Relaxed structures from a DFT study of H2S adsorbed on bare Nb(110)

They can include metastable forms and reference structures, such as a clean host or a free molecule. Learned potentials proposed many of the starting structures, and made any amorphous part.

A slab (H2Nb64S), relaxed in r2SCAN+rVV10 with the first 32 atoms held:
67
Lattice="11.4108 0 0 -3.8036 10.7582 0 0 0 24" pbc="T T F"
Nb 0.951 1.345 5
Nb 3.804 1.345 5
Nb 6.656 1.345 5
Nb 9.509 1.345 5
Nb 0 4.034 5
Nb 2.853 4.034 5
Nb 5.705 4.034 5
Nb 8.558 4.034 5
Nb -0.951 6.724 5
Nb 1.902 6.724 5
Nb 4.755 6.724 5
Nb 7.607 6.724 5
Nb -1.902 9.413 5
Nb 0.951 9.413 5
Nb 3.804 9.413 5
Nb 6.656 9.413 5
Nb 0 0 7.329
Nb 2.853 0 7.329
Nb 5.705 0 7.329
Nb 8.558 0 7.329
Nb -0.951 2.689 7.329
Nb 1.902 2.689 7.329
Nb 4.755 2.689 7.329
Nb 7.607 2.689 7.329
Nb -1.902 5.379 7.329
Nb 0.951 5.379 7.329
Nb 3.804 5.379 7.329
Nb 6.656 5.379 7.329
Nb -2.853 8.069 7.329
Nb 0 8.069 7.329
Nb 2.853 8.069 7.329
Nb 5.705 8.069 7.329
Nb 0.951 1.347 9.644
Nb 6.669 1.34 9.649
Nb 9.512 1.346 9.648
Nb -1.915 9.418 9.649
Nb 3.802 9.411 9.646
Nb 6.653 9.411 9.649
Nb 3.807 1.343 9.657
Nb -0.012 4.042 9.665
Nb 2.855 4.029 9.696
Nb 5.713 4.027 9.67
Nb 8.56 4.031 9.658
Nb -0.959 6.731 9.668
Nb 1.898 6.728 9.697
Nb 4.767 6.715 9.666
Nb 7.607 6.725 9.658
Nb 0.945 9.416 9.658
Nb -0.004 0.011 11.892
Nb 2.829 0.01 11.892
Nb 1.943 2.648 11.872
Nb 4.807 2.642 11.904
Nb -0.949 2.702 11.889
Nb 7.656 2.653 11.899
Nb 6.664 5.384 11.897
Nb 9.504 5.37 11.896
Nb -0.057 8.115 11.905
Nb 2.809 8.109 11.871
Nb 5.705 8.052 11.889
Nb 8.511 8.102 11.898
Nb 4.758 10.746 11.892
Nb 1.921 10.751 11.891
Nb 3.874 5.329 11.98
Nb 0.882 5.43 11.978
S 2.377 5.378 14.025
H 2.417 4.396 14.968
H 2.331 6.359 14.971

A slab (H2Nb64S), relaxed in r2SCAN+rVV10 with the first 32 atoms held:
67
Lattice="11.4108 0 0 -3.8036 10.7582 0 0 0 24" pbc="T T F"
Nb 0.951 1.345 5
Nb 3.804 1.345 5
Nb 6.656 1.345 5
Nb 9.509 1.345 5
Nb 0 4.034 5
Nb 2.853 4.034 5
Nb 5.705 4.034 5
Nb 8.558 4.034 5
Nb -0.951 6.724 5
Nb 1.902 6.724 5
Nb 4.755 6.724 5
Nb 7.607 6.724 5
Nb -1.902 9.413 5
Nb 0.951 9.413 5
Nb 3.804 9.413 5
Nb 6.656 9.413 5
Nb 0 0 7.329
Nb 2.853 0 7.329
Nb 5.705 0 7.329
Nb 8.558 0 7.329
Nb -0.951 2.689 7.329
Nb 1.902 2.689 7.329
Nb 4.755 2.689 7.329
Nb 7.607 2.689 7.329
Nb -1.902 5.379 7.329
Nb 0.951 5.379 7.329
Nb 3.804 5.379 7.329
Nb 6.656 5.379 7.329
Nb -2.853 8.069 7.329
Nb 0 8.069 7.329
Nb 2.853 8.069 7.329
Nb 5.705 8.069 7.329
Nb 0.964 1.337 9.65
Nb 3.812 1.342 9.646
Nb -0.946 6.726 9.623
Nb 1.885 6.736 9.65
Nb 7.612 6.716 9.645
Nb -1.887 9.402 9.628
Nb 0.95 9.407 9.623
Nb 6.667 9.403 9.65
Nb 9.514 1.341 9.682
Nb 6.667 1.351 9.684
Nb -0.01 4.036 9.661
Nb 5.694 4.042 9.714
Nb 8.555 4.022 9.684
Nb 2.827 4.052 9.678
Nb 4.73 6.742 9.678
Nb 3.798 9.422 9.661
Nb -0.896 2.641 11.89
Nb 1.873 2.705 11.864
Nb -1.877 5.356 11.912
Nb 0.884 5.438 11.914
Nb -2.829 8.049 11.871
Nb -0.024 8.085 11.888
Nb 2.774 8.111 11.915
Nb 5.681 8.09 11.864
Nb -3.747 10.718 11.889
Nb -0.925 10.742 11.871
Nb 1.931 10.741 11.912
Nb 4.819 10.722 11.89
Nb 4.713 2.653 11.965
Nb 7.642 2.664 12.018
Nb 6.677 5.429 11.965
Nb 3.685 5.462 11.981
H 6.156 1.6 12.977
H 8.15 4.419 12.977
S 5.243 4.361 13.641

A slab (H2Nb64S), relaxed in r2SCAN+rVV10 with the first 32 atoms held:
67
Lattice="11.4108 0 0 -3.8036 10.7582 0 0 0 24" pbc="T T F"
Nb 0.951 1.345 5
Nb 3.804 1.345 5
Nb 6.656 1.345 5
Nb 9.509 1.345 5
Nb 0 4.034 5
Nb 2.853 4.034 5
Nb 5.705 4.034 5
Nb 8.558 4.034 5
Nb -0.951 6.724 5
Nb 1.902 6.724 5
Nb 4.755 6.724 5
Nb 7.607 6.724 5
Nb -1.902 9.413 5
Nb 0.951 9.413 5
Nb 3.804 9.413 5
Nb 6.656 9.413 5
Nb 0 0 7.329
Nb 2.853 0 7.329
Nb 5.705 0 7.329
Nb 8.558 0 7.329
Nb -0.951 2.689 7.329
Nb 1.902 2.689 7.329
Nb 4.755 2.689 7.329
Nb 7.607 2.689 7.329
Nb -1.902 5.379 7.329
Nb 0.951 5.379 7.329
Nb 3.804 5.379 7.329
Nb 6.656 5.379 7.329
Nb -2.853 8.069 7.329
Nb 0 8.069 7.329
Nb 2.853 8.069 7.329
Nb 5.705 8.069 7.329
Nb 6.656 1.345 9.633
Nb 5.692 4.011 9.616
Nb 8.555 4.025 9.632
Nb 0.954 9.423 9.632
Nb 3.817 9.437 9.616
Nb 0.951 1.345 9.654
Nb 3.788 1.344 9.653
Nb 9.525 1.346 9.653
Nb 0.011 4.043 9.682
Nb 2.844 4.037 9.675
Nb -0.951 6.724 9.709
Nb 1.908 6.721 9.685
Nb 4.755 6.724 9.674
Nb 7.602 6.727 9.685
Nb -1.912 9.404 9.683
Nb 6.665 9.411 9.675
Nb 2.813 0.01 11.881
Nb 5.698 0.028 11.869
Nb 8.544 0.011 11.896
Nb 11.394 0.002 11.904
Nb -0.91 2.679 11.88
Nb 1.919 2.688 11.904
Nb 4.769 2.679 11.897
Nb 7.615 2.663 11.869
Nb 3.84 5.319 11.907
Nb 6.595 5.366 11.863
Nb 2.915 8.081 11.862
Nb 5.671 8.13 11.907
Nb 9.457 5.293 11.959
Nb 0.965 5.434 12.037
Nb 8.545 8.015 12.038
Nb 0.053 8.155 11.958
H 7.905 6.309 12.938
H 1.605 7.139 12.937
S -0.951 6.725 13.637

A slab (H2Nb64S), relaxed in rev-vdW-DF2 with the first 32 atoms held:
67
Lattice="11.4062 0 0 -3.8021 10.7539 0 0 0 23.9904" pbc="T T F"
Nb 0.951 1.345 4.998
Nb 3.803 1.345 4.998
Nb 6.653 1.345 4.998
Nb 9.505 1.345 4.998
Nb 0 4.032 4.998
Nb 2.852 4.032 4.998
Nb 5.703 4.032 4.998
Nb 8.555 4.032 4.998
Nb -0.951 6.721 4.998
Nb 1.901 6.721 4.998
Nb 4.753 6.721 4.998
Nb 7.604 6.721 4.998
Nb -1.901 9.409 4.998
Nb 0.951 9.409 4.998
Nb 3.803 9.409 4.998
Nb 6.653 9.409 4.998
Nb 0 0 7.326
Nb 2.852 0 7.326
Nb 5.703 0 7.326
Nb 8.555 0 7.326
Nb -0.951 2.688 7.326
Nb 1.901 2.688 7.326
Nb 4.753 2.688 7.326
Nb 7.604 2.688 7.326
Nb -1.901 5.377 7.326
Nb 0.951 5.377 7.326
Nb 3.803 5.377 7.326
Nb 6.653 5.377 7.326
Nb -2.852 8.066 7.326
Nb 0 8.066 7.326
Nb 2.852 8.066 7.326
Nb 5.703 8.066 7.326
Nb 0.952 1.347 9.655
Nb 3.801 1.344 9.665
Nb 6.655 1.344 9.665
Nb 9.504 1.341 9.656
Nb 0.001 4.035 9.652
Nb 2.865 4.024 9.668
Nb 5.71 4.029 9.673
Nb 8.56 4.024 9.658
Nb -0.952 6.724 9.662
Nb 1.899 6.722 9.696
Nb 4.755 6.72 9.696
Nb 7.606 6.718 9.662
Nb -1.906 9.418 9.658
Nb 0.944 9.413 9.673
Nb 3.789 9.418 9.668
Nb 6.653 9.408 9.652
Nb 2.812 0.029 11.905
Nb 5.708 0.003 11.905
Nb -0.942 2.69 11.896
Nb 1.913 2.697 11.896
Nb 4.748 2.685 11.905
Nb 7.644 2.66 11.905
Nb -1.889 5.363 11.898
Nb 0.905 5.399 11.879
Nb 6.703 5.351 11.911
Nb 5.749 8.043 11.879
Nb -0.05 8.091 11.911
Nb 8.543 8.079 11.898
Nb 4.741 10.745 11.896
Nb 7.596 10.753 11.896
Nb 3.869 5.331 11.986
Nb 2.785 8.111 11.985
S 3.326 6.721 14.043
H 2.377 6.426 14.997
H 4.273 7.014 14.998

A slab (H2Nb64S), relaxed in vdW-DF2 with the first 32 atoms held:
67
Lattice="11.7131 0 0 -3.9044 11.0433 0 0 0 24.636" pbc="T T F"
Nb 0.976 1.381 5.133
Nb 3.905 1.381 5.133
Nb 6.832 1.381 5.133
Nb 9.761 1.381 5.133
Nb 0 4.141 5.133
Nb 2.929 4.141 5.133
Nb 5.856 4.141 5.133
Nb 8.785 4.141 5.133
Nb -0.976 6.902 5.133
Nb 1.952 6.902 5.133
Nb 4.881 6.902 5.133
Nb 7.809 6.902 5.133
Nb -1.952 9.662 5.133
Nb 0.976 9.662 5.133
Nb 3.905 9.662 5.133
Nb 6.832 9.662 5.133
Nb 0 0 7.523
Nb 2.929 0 7.523
Nb 5.856 0 7.523
Nb 8.785 0 7.523
Nb -0.976 2.76 7.523
Nb 1.952 2.76 7.523
Nb 4.881 2.76 7.523
Nb 7.809 2.76 7.523
Nb -1.952 5.521 7.523
Nb 0.976 5.521 7.523
Nb 3.905 5.521 7.523
Nb 6.832 5.521 7.523
Nb -2.929 8.283 7.523
Nb 0 8.283 7.523
Nb 2.929 8.283 7.523
Nb 5.856 8.283 7.523
Nb 0.979 1.383 9.912
Nb 3.903 1.381 9.92
Nb 6.834 1.38 9.92
Nb 9.758 1.378 9.912
Nb -0.001 4.142 9.905
Nb 2.943 4.135 9.926
Nb 5.86 4.14 9.928
Nb 8.789 4.132 9.912
Nb -0.977 6.905 9.915
Nb 7.809 6.899 9.915
Nb -1.956 9.672 9.912
Nb 0.973 9.664 9.928
Nb 3.89 9.669 9.926
Nb 6.834 9.662 9.906
Nb 1.951 6.906 9.955
Nb 4.882 6.898 9.955
Nb 2.887 0.03 12.21
Nb 7.851 2.731 12.21
Nb -0.971 2.765 12.204
Nb 1.968 2.767 12.202
Nb 4.87 2.769 12.211
Nb -1.941 5.507 12.206
Nb 0.915 5.541 12.175
Nb 6.878 5.496 12.217
Nb -0.045 8.308 12.217
Nb 5.917 8.263 12.175
Nb 8.774 8.297 12.206
Nb 1.963 11.035 12.211
Nb 4.865 11.037 12.202
Nb 7.804 11.04 12.204
Nb 3.977 5.468 12.303
Nb 2.855 8.336 12.303
S 3.415 6.902 14.463
H 2.469 6.61 15.409
H 4.361 7.192 15.41

A slab (H2Nb64S), relaxed in RPBE with the first 32 atoms held:
67
Lattice="11.5317 0 0 -3.8439 10.8722 0 0 0 24.2544" pbc="T T F"
Nb 0.961 1.359 5.053
Nb 3.844 1.359 5.053
Nb 6.727 1.359 5.053
Nb 9.61 1.359 5.053
Nb 0 4.077 5.053
Nb 2.883 4.077 5.053
Nb 5.766 4.077 5.053
Nb 8.649 4.077 5.053
Nb -0.961 6.795 5.053
Nb 1.922 6.795 5.053
Nb 4.805 6.795 5.053
Nb 7.688 6.795 5.053
Nb -1.922 9.513 5.053
Nb 0.961 9.513 5.053
Nb 3.844 9.513 5.053
Nb 6.727 9.513 5.053
Nb 0 0 7.407
Nb 2.883 0 7.407
Nb 5.766 0 7.407
Nb 8.649 0 7.407
Nb -0.961 2.717 7.407
Nb 1.922 2.717 7.407
Nb 4.805 2.717 7.407
Nb 7.688 2.717 7.407
Nb -1.922 5.436 7.407
Nb 0.961 5.436 7.407
Nb 3.844 5.436 7.407
Nb 6.727 5.436 7.407
Nb -2.883 8.155 7.407
Nb 0 8.155 7.407
Nb 2.883 8.155 7.407
Nb 5.766 8.155 7.407
Nb 0.964 1.362 9.756
Nb 3.843 1.359 9.767
Nb 6.727 1.359 9.767
Nb 9.607 1.356 9.756
Nb 0.001 4.078 9.75
Nb 2.893 4.071 9.771
Nb 5.769 4.077 9.776
Nb 8.653 4.068 9.758
Nb -0.962 6.798 9.762
Nb 1.919 6.796 9.799
Nb 4.808 6.794 9.799
Nb 7.689 6.793 9.762
Nb -1.927 9.523 9.758
Nb 0.958 9.513 9.776
Nb 3.834 9.519 9.771
Nb 6.726 9.512 9.751
Nb 2.843 0.03 12.015
Nb -0.953 2.723 12.006
Nb 1.938 2.724 12.005
Nb 4.792 2.726 12.012
Nb 7.728 2.688 12.015
Nb -1.907 5.422 12.009
Nb 6.78 5.409 12.021
Nb 0.908 5.461 11.988
Nb 5.819 8.129 11.988
Nb -0.053 8.182 12.021
Nb 8.635 8.168 12.009
Nb 1.935 10.864 12.012
Nb 4.789 10.867 12.005
Nb 7.68 10.868 12.006
Nb 3.907 5.405 12.115
Nb 2.82 8.185 12.115
S 3.362 6.795 14.204
H 2.42 6.499 15.161
H 4.304 7.09 15.162

A slab (H2Nb64S), relaxed in rev-vdW-DF2 with the first 32 atoms held:
67
Lattice="11.4062 0 0 -3.8021 10.7539 0 0 0 23.9904" pbc="T T F"
Nb 0.951 1.345 4.998
Nb 3.803 1.345 4.998
Nb 6.653 1.345 4.998
Nb 9.505 1.345 4.998
Nb 0 4.032 4.998
Nb 2.852 4.032 4.998
Nb 5.703 4.032 4.998
Nb 8.555 4.032 4.998
Nb -0.951 6.721 4.998
Nb 1.901 6.721 4.998
Nb 4.753 6.721 4.998
Nb 7.604 6.721 4.998
Nb -1.901 9.409 4.998
Nb 0.951 9.409 4.998
Nb 3.803 9.409 4.998
Nb 6.653 9.409 4.998
Nb 0 0 7.326
Nb 2.852 0 7.326
Nb 5.703 0 7.326
Nb 8.555 0 7.326
Nb -0.951 2.688 7.326
Nb 1.901 2.688 7.326
Nb 4.753 2.688 7.326
Nb 7.604 2.688 7.326
Nb -1.901 5.377 7.326
Nb 0.951 5.377 7.326
Nb 3.803 5.377 7.326
Nb 6.653 5.377 7.326
Nb -2.852 8.066 7.326
Nb 0 8.066 7.326
Nb 2.852 8.066 7.326
Nb 5.703 8.066 7.326
Nb 6.662 1.335 9.638
Nb 9.496 1.33 9.632
Nb 1.909 6.736 9.632
Nb 4.744 6.729 9.639
Nb 3.803 9.409 9.635
Nb 0.963 1.343 9.676
Nb 3.814 1.343 9.677
Nb -0.001 4.033 9.706
Nb 2.849 4.026 9.701
Nb 5.704 4.032 9.676
Nb 8.557 4.039 9.701
Nb -0.964 6.723 9.674
Nb 7.594 6.722 9.676
Nb -1.901 9.409 9.66
Nb 0.949 9.41 9.653
Nb 6.655 9.408 9.654
Nb 4.806 2.639 11.903
Nb 10.422 2.588 11.925
Nb 7.621 2.695 11.936
Nb 3.783 5.368 11.933
Nb 6.603 5.424 11.905
Nb 0.982 5.479 11.925
Nb -0.037 8.081 11.88
Nb 2.855 8.08 11.889
Nb 5.652 8.085 11.903
Nb 8.508 8.074 11.901
Nb -3.767 10.739 11.878
Nb -0.903 10.743 11.9
Nb 1.952 10.731 11.903
Nb 4.751 10.737 11.889
Nb 1.89 2.707 12.014
Nb -1.894 5.361 12.015
H 3.418 3.639 12.988
H 7.991 4.425 12.988
S 0 4.032 13.614

A slab (H2Nb64S), relaxed in vdW-DF2 with the first 32 atoms held:
67
Lattice="11.7131 0 0 -3.9044 11.0433 0 0 0 24.636" pbc="T T F"
Nb 0.976 1.381 5.133
Nb 3.905 1.381 5.133
Nb 6.832 1.381 5.133
Nb 9.761 1.381 5.133
Nb 0 4.141 5.133
Nb 2.929 4.141 5.133
Nb 5.856 4.141 5.133
Nb 8.785 4.141 5.133
Nb -0.976 6.902 5.133
Nb 1.952 6.902 5.133
Nb 4.881 6.902 5.133
Nb 7.809 6.902 5.133
Nb -1.952 9.662 5.133
Nb 0.976 9.662 5.133
Nb 3.905 9.662 5.133
Nb 6.832 9.662 5.133
Nb 0 0 7.523
Nb 2.929 0 7.523
Nb 5.856 0 7.523
Nb 8.785 0 7.523
Nb -0.976 2.76 7.523
Nb 1.952 2.76 7.523
Nb 4.881 2.76 7.523
Nb 7.809 2.76 7.523
Nb -1.952 5.521 7.523
Nb 0.976 5.521 7.523
Nb 3.905 5.521 7.523
Nb 6.832 5.521 7.523
Nb -2.929 8.283 7.523
Nb 0 8.283 7.523
Nb 2.929 8.283 7.523
Nb 5.856 8.283 7.523
Nb 0.986 1.38 9.931
Nb 3.917 1.379 9.93
Nb 6.842 1.371 9.895
Nb 9.75 1.366 9.888
Nb 5.857 4.141 9.932
Nb -0.988 6.903 9.929
Nb 1.962 6.917 9.888
Nb 4.872 6.91 9.896
Nb 7.797 6.903 9.929
Nb -1.952 9.662 9.918
Nb 0.976 9.663 9.91
Nb 3.905 9.662 9.893
Nb 6.833 9.661 9.911
Nb -0.001 4.142 9.963
Nb 2.923 4.136 9.955
Nb 8.789 4.146 9.955
Nb 4.933 2.707 12.209
Nb 10.714 2.662 12.243
Nb 7.826 2.772 12.246
Nb 3.886 5.507 12.243
Nb 0.996 5.622 12.243
Nb 6.782 5.573 12.21
Nb -0.037 8.292 12.184
Nb 2.928 8.285 12.196
Nb 5.801 8.296 12.208
Nb 8.738 8.282 12.205
Nb -3.871 11.034 12.182
Nb -0.928 11.041 12.204
Nb 2.008 11.025 12.208
Nb 4.882 11.039 12.196
Nb 1.965 2.771 12.319
Nb 9.745 5.514 12.32
H 3.523 3.732 13.293
H 8.192 4.549 13.293
S 0 4.141 13.972

A slab (H2Nb64S), relaxed in RPBE with the first 32 atoms held:
67
Lattice="11.5317 0 0 -3.8439 10.8722 0 0 0 24.2544" pbc="T T F"
Nb 0.961 1.359 5.053
Nb 3.844 1.359 5.053
Nb 6.727 1.359 5.053
Nb 9.61 1.359 5.053
Nb 0 4.077 5.053
Nb 2.883 4.077 5.053
Nb 5.766 4.077 5.053
Nb 8.649 4.077 5.053
Nb -0.961 6.795 5.053
Nb 1.922 6.795 5.053
Nb 4.805 6.795 5.053
Nb 7.688 6.795 5.053
Nb -1.922 9.513 5.053
Nb 0.961 9.513 5.053
Nb 3.844 9.513 5.053
Nb 6.727 9.513 5.053
Nb 0 0 7.407
Nb 2.883 0 7.407
Nb 5.766 0 7.407
Nb 8.649 0 7.407
Nb -0.961 2.717 7.407
Nb 1.922 2.717 7.407
Nb 4.805 2.717 7.407
Nb 7.688 2.717 7.407
Nb -1.922 5.436 7.407
Nb 0.961 5.436 7.407
Nb 3.844 5.436 7.407
Nb 6.727 5.436 7.407
Nb -2.883 8.155 7.407
Nb 0 8.155 7.407
Nb 2.883 8.155 7.407
Nb 5.766 8.155 7.407
Nb 9.6 1.345 9.733
Nb 6.734 1.351 9.74
Nb 1.931 6.809 9.733
Nb 4.798 6.802 9.741
Nb 3.844 9.513 9.736
Nb 0.972 1.36 9.779
Nb 3.854 1.359 9.778
Nb -0.001 4.078 9.808
Nb 2.878 4.073 9.802
Nb 5.767 4.077 9.777
Nb 8.653 4.081 9.802
Nb -0.973 6.795 9.777
Nb 7.679 6.795 9.777
Nb -1.922 9.513 9.763
Nb 0.96 9.512 9.755
Nb 6.728 9.512 9.756
Nb 10.541 2.623 12.049
Nb 4.846 2.674 12.016
Nb 7.703 2.731 12.05
Nb 3.827 5.421 12.047
Nb 0.988 5.533 12.049
Nb 6.688 5.477 12.017
Nb -0.036 8.164 11.989
Nb 2.887 8.164 11.996
Nb 5.717 8.169 12.011
Nb 8.6 8.161 12.009
Nb -3.811 10.863 11.987
Nb -0.911 10.863 12.008
Nb 1.971 10.854 12.011
Nb 4.802 10.86 11.996
Nb 1.913 2.747 12.134
Nb 9.616 5.41 12.135
H 3.455 3.681 13.101
H 8.079 4.472 13.101
S 0 4.077 13.746
